Relaxed structures: Fm-3m VH2(111) on 6H SiC(10-10)

6 cells of VH2(111) on 1 of SiC(10-10), with [10-1] along [1-210]; the film is strained by +4.0% and −1.8% in the plane and −0.6% along its normal. The learned potential PET-MAD placed the film on the substrate, for up to three pairs of terminations. DFT then relaxed up to 6 Å on each side of the interface, with the rest of the substrate held and the rest of the film rigid, and the same atoms of each slab alone.

The strained slab of Fm-3m VH2(111) alone (48 H and 24 V atoms), relaxed in r2SCAN+rVV10:
72
Lattice="3.0743 0 0 0 15.0858 0 0 0 21.6" pbc="T T F"
H 0.012 1.067 6.464
H 1.549 3.581 6.464
H 0.012 6.096 6.464
H 1.549 8.61 6.464
H 0.012 11.124 6.464
H 1.549 13.638 6.464
V 1.549 1.889 7.27
V 0.012 4.403 7.27
V 1.549 6.918 7.27
V 0.012 9.432 7.27
V 1.549 11.947 7.27
V 0.012 14.461 7.27
H 1.549 0.176 7.775
H 0.012 2.69 7.775
H 1.549 5.205 7.775
H 0.012 7.719 7.775
H 1.549 10.233 7.775
H 0.012 12.748 7.775
H 1.549 1.901 9.016
H 0.012 4.415 9.016
H 1.549 6.929 9.016
H 0.012 9.444 9.016
H 1.549 11.958 9.016
H 0.012 14.472 9.016
V 1.549 0.194 9.6
V 0.012 2.708 9.6
V 1.549 5.222 9.6
V 0.012 7.737 9.6
V 1.549 10.251 9.6
V 0.012 12.765 9.6
H 0.012 1.008 10.185
H 1.549 3.522 10.185
H 0.012 6.037 10.185
H 1.549 8.551 10.185
H 0.012 11.065 10.185
H 1.549 13.58 10.185
H 1.549 0.215 11.416
H 0.012 2.73 11.416
H 1.549 5.244 11.416
H 0.012 7.758 11.416
H 1.549 10.273 11.416
H 0.012 12.787 11.416
V 0.012 1.026 11.991
V 1.549 3.54 11.991
V 0.012 6.054 11.991
V 1.549 8.568 11.991
V 0.012 11.083 11.991
V 1.549 13.597 11.991
H 1.55 1.83 12.587
H 0.012 4.344 12.587
H 1.55 6.859 12.587
H 0.012 9.373 12.587
H 1.55 11.887 12.587
H 0.012 14.402 12.587
H 0.011 1.02 13.82
H 1.549 3.535 13.82
H 0.011 6.049 13.82
H 1.549 8.563 13.82
H 0.011 11.078 13.82
H 1.549 13.592 13.82
V 1.55 1.821 14.329
V 0.013 4.335 14.329
V 1.55 6.849 14.329
V 0.013 9.364 14.329
V 1.55 11.878 14.329
V 0.013 14.393 14.329
H 1.552 0.139 15.089
H 0.015 2.653 15.089
H 1.552 5.167 15.089
H 0.015 7.682 15.089
H 1.552 10.196 15.089
H 0.015 12.71 15.089

The interface (42 C, 48 H, 42 Si and 24 V atoms), relaxed in r2SCAN+rVV10:
156
Lattice="3.0743 0 0 0 15.0858 0 0 0 40.96" pbc="T T F"
Si 1.538 5.045 6.77
C 1.537 11.921 6.793
C 1.533 6.829 6.91
Si 1.532 10.199 7.039
Si 3.07 7.479 7.592
C 3.07 9.378 7.625
C 0.001 1.846 7.805
Si 3.073 0.132 7.93
Si 1.537 2.516 8.504
Si 1.536 12.536 8.502
C 1.537 14.413 8.532
C 1.538 4.379 8.573
Si 0.001 5.031 9.438
C 3.073 6.912 9.449
C 3.074 11.944 9.442
Si 3.073 10.065 9.465
Si 1.535 7.527 10.319
C 1.536 9.428 10.323
Si 1.537 0.032 10.362
C 1.537 1.903 10.352
Si 3.074 2.523 11.215
C 0.001 4.409 11.221
Si 3.074 12.567 11.213
C 3.074 14.45 11.212
Si 1.537 5.031 12.105
C 1.537 6.916 12.105
Si 1.537 10.062 12.105
C 1.537 11.948 12.105
Si 0 0.004 12.992
C 0 1.895 12.992
Si 0 7.547 12.992
C 0 9.438 12.992
Si 1.537 2.519 13.88
C 1.537 4.405 13.88
Si 1.537 12.574 13.88
C 1.537 14.459 13.88
Si 0 5.031 14.767
C 0 6.916 14.767
Si 0 10.062 14.767
C 0 11.948 14.767
Si 1.537 0.004 15.655
C 1.537 1.895 15.655
Si 1.537 7.547 15.655
C 1.537 9.438 15.655
Si 0 2.519 16.542
C 0 4.405 16.542
Si 0 12.574 16.542
C 0 14.459 16.542
Si 1.537 5.031 17.43
C 1.537 6.916 17.43
Si 1.537 10.062 17.43
C 1.537 11.948 17.43
Si 0 0.004 18.317
C 0 1.895 18.317
Si 0 7.547 18.317
C 0 9.438 18.317
Si 1.537 2.519 19.204
C 1.537 4.405 19.204
Si 1.537 12.574 19.204
C 1.537 14.459 19.204
Si 0 5.048 20.07
C 0 6.927 20.103
Si 3.074 10.054 20.126
C 0 11.941 20.086
C 1.537 1.89 20.999
Si 1.537 7.563 21.014
C 1.537 9.442 21.042
Si 1.537 15.073 20.965
Si 0 2.546 21.849
C 0 4.418 21.834
C 0 14.448 21.824
Si 0 12.551 21.855
Si 1.537 5.092 22.689
C 1.537 11.908 22.738
C 1.537 6.933 22.789
Si 1.537 10.037 22.884
Si 0.001 15.057 23.596
C 0.001 1.868 23.676
Si 0 7.517 23.761
C 0 9.402 23.757
Si 1.538 2.6 24.408
C 1.538 4.419 24.364
Si 1.538 12.643 24.437
C 1.538 14.464 24.377
H 1.539 6.176 25.598
H 1.538 11.144 25.617
H 0.002 8.531 25.769
H 1.538 1.04 25.896
H 0.001 3.546 25.92
V 1.539 9.404 26.018
H 0.001 13.657 26.005
V 1.538 4.427 26.153
V 0.002 6.932 26.307
V 0.001 1.883 26.419
V 0.001 11.953 26.365
V 1.538 14.463 26.463
H 1.539 7.756 26.834
H 0.002 10.19 26.787
H 0.001 5.231 26.87
H 0.001 0.189 26.967
H 1.538 2.739 27.017
H 1.538 12.697 27.005
H 1.539 9.466 27.974
H 0.002 6.992 28.13
H 0.002 1.94 28.205
H 1.539 4.466 28.173
H 0.002 11.947 28.17
H 1.539 14.469 28.275
V 0.002 5.303 28.747
V 1.539 7.799 28.68
V 0.002 10.241 28.68
V 0.002 0.228 28.756
V 1.539 2.756 28.756
V 1.539 12.742 28.755
H 1.539 1.05 29.321
H 0.002 3.588 29.314
H 1.539 6.113 29.318
H 0.002 8.57 29.297
H 1.539 11.028 29.303
H 0.002 13.586 29.323
H 0.001 0.253 30.543
H 1.539 2.768 30.543
H 0.001 5.282 30.543
H 1.539 7.796 30.543
H 0.001 10.31 30.543
H 1.539 12.825 30.543
V 1.539 1.063 31.117
V 0.001 3.578 31.117
V 1.539 6.092 31.117
V 0.001 8.606 31.117
V 1.539 11.12 31.117
V 0.001 13.635 31.117
H 0.002 1.868 31.713
H 1.539 4.382 31.713
H 0.002 6.896 31.713
H 1.539 9.411 31.713
H 0.002 11.925 31.713
H 1.539 14.439 31.713
H 1.538 1.058 32.946
H 0.001 3.573 32.946
H 1.538 6.087 32.946
H 0.001 8.601 32.946
H 1.538 11.116 32.946
H 0.001 13.63 32.946
V 0.002 1.859 33.455
V 1.539 4.373 33.455
V 0.002 6.887 33.455
V 1.539 9.402 33.455
V 0.002 11.916 33.455
V 1.539 14.43 33.455
H 0.004 0.176 34.215
H 1.541 2.691 34.215
H 0.004 5.205 34.215
H 1.541 7.719 34.215
H 0.004 10.234 34.215
H 1.541 12.748 34.215

The interface (42 C, 48 H, 42 Si and 24 V atoms), relaxed in r2SCAN+rVV10:
156
Lattice="3.0743 0 0 0 15.0858 0 0 0 43.2" pbc="T T F"
Si 3.066 12.787 7.467
C 1.531 11.799 8.042
Si 1.53 9.98 8.288
C 1.536 5.955 8.789
C 3.067 9.108 8.761
Si 0.001 0.016 8.996
C 3.073 1.814 8.995
Si 3.072 7.008 9.017
Si 1.535 2.582 9.599
C 1.535 4.7 9.71
C 1.538 14.396 9.823
Si 1.537 12.525 9.882
C 0 11.881 10.722
Si 3.073 5.052 10.797
Si 3.074 9.995 10.758
C 0.001 6.914 10.874
Si 1.538 0.061 11.595
C 1.538 1.963 11.55
C 1.537 9.413 11.611
Si 1.537 7.526 11.671
Si 0 2.513 12.476
C 0 4.388 12.531
Si 0 12.585 12.522
C 0.001 14.475 12.485
Si 1.537 5.031 13.405
C 1.537 6.916 13.405
Si 1.537 10.062 13.405
C 1.537 11.948 13.405
Si 0 0.004 14.293
C 0 1.895 14.293
Si 0 7.547 14.293
C 0 9.438 14.293
Si 1.537 2.519 15.18
C 1.537 4.405 15.18
Si 1.537 12.574 15.18
C 1.537 14.459 15.18
Si 0 5.031 16.068
C 0 6.916 16.068
Si 0 10.062 16.068
C 0 11.948 16.068
Si 1.537 0.004 16.955
C 1.537 1.895 16.955
Si 1.537 7.547 16.955
C 1.537 9.438 16.955
Si 0 2.519 17.843
C 0 4.405 17.843
Si 0 12.574 17.843
C 0 14.459 17.843
Si 1.537 5.031 18.73
C 1.537 6.916 18.73
Si 1.537 10.062 18.73
C 1.537 11.948 18.73
Si 0 0.004 19.617
C 0 1.895 19.617
Si 0 7.547 19.617
C 0 9.438 19.617
Si 1.537 2.519 20.505
C 1.537 4.405 20.505
Si 1.537 12.574 20.505
C 1.537 14.459 20.505
Si 3.074 5.04 21.357
C 0.001 6.919 21.391
Si 0.004 10.09 21.421
C 0.003 11.962 21.381
C 1.534 1.885 22.296
Si 1.538 7.581 22.27
C 1.543 9.448 22.326
Si 1.535 15.063 22.285
C 3.07 4.387 23.118
Si 3.07 2.494 23.17
Si 0.012 12.566 23.223
C 3.072 14.461 23.151
Si 1.532 5.051 23.925
C 1.536 6.917 24.03
C 1.553 11.948 23.986
Si 1.565 10.147 24.134
C 3.062 1.843 25.007
Si 3.072 7.526 24.975
Si 3.051 14.956 24.954
C 0.039 9.416 25.071
C 1.528 4.429 25.692
Si 1.526 2.543 25.824
C 1.511 14.422 25.808
Si 3.066 5.327 26.278
V 1.865 9.572 26.776
H 1.454 11.317 26.776
H 3.004 13.367 27.22
H 1.497 0.899 27.317
H 1.552 6.23 27.429
H 0.266 8.753 27.374
H 3.047 3.451 27.529
V 1.487 14.245 27.697
V 2.923 11.648 27.824
V 3.026 1.707 27.93
V 0.017 7.068 27.856
V 1.508 4.333 27.984
H 1.415 12.509 28.418
H 3.024 15.054 28.377
H 1.494 2.564 28.536
H 1.563 7.882 28.477
H 2.602 10.091 28.466
H 3.053 5.257 28.557
H 2.972 11.84 29.626
H 1.474 14.335 29.648
H 3.015 1.772 29.695
H 3.026 6.917 29.687
H 1.352 9.378 29.727
H 1.491 4.324 29.763
V 3.013 0.066 30.243
V 1.475 2.593 30.264
V 3.028 5.173 30.259
V 1.481 7.688 30.281
V 2.898 10.188 30.298
V 1.443 12.639 30.259
H 1.473 0.882 30.843
H 2.986 13.451 30.845
H 3.013 3.442 30.852
H 1.488 5.978 30.858
H 2.998 8.48 30.86
H 1.377 10.978 30.867
H 2.996 0.118 32.082
H 1.459 2.632 32.082
H 2.996 5.147 32.082
H 1.459 7.661 32.082
H 2.996 10.175 32.082
H 1.459 12.69 32.082
V 1.459 0.928 32.657
V 2.996 3.442 32.657
V 1.459 5.957 32.657
V 2.996 8.471 32.657
V 1.459 10.985 32.657
V 2.996 13.5 32.657
H 2.996 1.733 33.253
H 1.459 4.247 33.253
H 2.996 6.761 33.253
H 1.459 9.276 33.253
H 2.996 11.79 33.253
H 1.459 14.304 33.253
H 1.458 0.923 34.486
H 2.995 3.437 34.486
H 1.458 5.952 34.486
H 2.995 8.466 34.486
H 1.458 10.98 34.486
H 2.995 13.495 34.486
V 2.997 1.724 34.995
V 1.459 4.238 34.995
V 2.997 6.752 34.995
V 1.459 9.267 34.995
V 2.997 11.781 34.995
V 1.459 14.295 34.995
H 2.998 0.041 35.755
H 1.461 2.556 35.755
H 2.998 5.07 35.755
H 1.461 7.584 35.755
H 2.998 10.098 35.755
H 1.461 12.613 35.755
